Relaxed structures: Zr6CO

One point defect at a time was put into Zr6CO: Zr vacancy (next to 2 C); N interstitial. The perfect cell has 32 atoms. Its lattice was held, and the atoms relaxed.

A neutral Zr vacancy (next to 2 C) in Zr6CO (R32), 32-atom cell, relaxed in r2SCAN:
{"group": "C2", "cell": {"a": 9.863, "b": 5.694, "c": 21.426, "beta": 98.83}, "sites": [["C", "4c", 0.1413, 0.9993, 0.4357], ["C", "4c", 0.1644, 0.5077, 0.9374], ["O", "4c", 0.0528, 0.9973, 0.1881], ["O", "4c", 0.0701, 0.5009, 0.6904], ["Zr", "2b", 0, 0.8376, 0.5], ["Zr", "4c", 0.0235, 0.669, 0.1255], ["Zr", "4c", 0.0395, 0.1702, 0.6266], ["Zr", "4c", 0.0676, 0.3283, 0.2476], ["Zr", "4c", 0.0866, 0.8296, 0.7514], ["Zr", "4c", 0.1143, 0.6738, 0.3731], ["Zr", "4c", 0.1294, 0.1779, 0.8758], ["Zr", "4c", 0.1666, 0.8214, 0.0001], ["Zr", "4c", 0.1745, 0.3249, 0.5007], ["Zr", "4c", 0.1977, 0.1604, 0.1271], ["Zr", "4c", 0.215, 0.654, 0.6264], ["Zr", "4c", 0.243, 0.8451, 0.248]]}

A neutral Zr vacancy (next to 2 C) in Zr6CO (R32), 32-atom cell, relaxed in PBEsol:
{"group": "C2", "cell": {"a": 9.75, "b": 5.629, "c": 21.189, "beta": 98.82}, "sites": [["C", "4c", 0.1424, 0.9986, 0.4357], ["C", "4c", 0.1599, 0.5075, 0.9378], ["O", "4c", 0.0552, 0.9964, 0.1876], ["O", "4c", 0.0687, 0.5007, 0.6905], ["Zr", "2b", 0, 0.8375, 0.5], ["Zr", "4c", 0.0274, 0.6685, 0.1248], ["Zr", "4c", 0.0392, 0.1701, 0.6268], ["Zr", "4c", 0.0699, 0.3281, 0.2474], ["Zr", "4c", 0.0853, 0.83, 0.7517], ["Zr", "4c", 0.1159, 0.6726, 0.3727], ["Zr", "4c", 0.1268, 0.176, 0.8769], ["Zr", "4c", 0.1667, 0.826, 0], ["Zr", "4c", 0.1731, 0.3256, 0.5005], ["Zr", "4c", 0.2008, 0.1615, 0.1269], ["Zr", "4c", 0.2134, 0.6548, 0.6266], ["Zr", "4c", 0.245, 0.8434, 0.2479]]}

A neutral N interstitial in Zr6CO (R32), 32-atom cell, relaxed in r2SCAN:
{"group": "R3", "cell": {"a": 5.694, "c": 63.517}, "sites": [["C", "3a", 0, 0, 0.1456], ["C", "3a", 0, 0, 0.3544], ["C", "3a", 0, 0, 0.6451], ["C", "3a", 0, 0, 0.8547], ["N", "3a", 0, 0, 0.2704], ["O", "3a", 0, 0, 0.0629], ["O", "3a", 0, 0, 0.4371], ["O", "3a", 0, 0, 0.5635], ["O", "3a", 0, 0, 0.937], ["Zr", "9b", 0.0005, 0.6563, 0.5002], ["Zr", "9b", 0.0023, 0.6643, 0.9169], ["Zr", "9b", 0.003, 0.348, 0.7914], ["Zr", "9b", 0.0035, 0.3334, 0.2908], ["Zr", "9b", 0.0114, 0.6775, 0.3332], ["Zr", "9b", 0.0115, 0.6781, 0.0833], ["Zr", "9b", 0.0118, 0.3364, 0.5423], ["Zr", "9b", 0.0144, 0.3362, 0.0418]]}

A neutral N interstitial in Zr6CO (R32), 32-atom cell, relaxed in PBEsol:
{"group": "R3", "cell": {"a": 5.629, "c": 62.814}, "sites": [["C", "3a", 0, 0, 0.1453], ["C", "3a", 0, 0, 0.3549], ["C", "3a", 0, 0, 0.6455], ["C", "3a", 0, 0, 0.8544], ["N", "3a", 0, 0, 0.7297], ["O", "3a", 0, 0, 0.0631], ["O", "3a", 0, 0, 0.4366], ["O", "3a", 0, 0, 0.5629], ["O", "3a", 0, 0, 0.937], ["Zr", "9b", 0, 0.6566, 0.25], ["Zr", "9b", 0.0004, 0.6577, 0.0001], ["Zr", "9b", 0.0021, 0.3458, 0.2914], ["Zr", "9b", 0.0025, 0.3437, 0.7911], ["Zr", "9b", 0.0029, 0.3337, 0.3758], ["Zr", "9b", 0.0046, 0.6689, 0.4164], ["Zr", "9b", 0.0093, 0.6755, 0.8332], ["Zr", "9b", 0.0127, 0.3354, 0.5419]]}
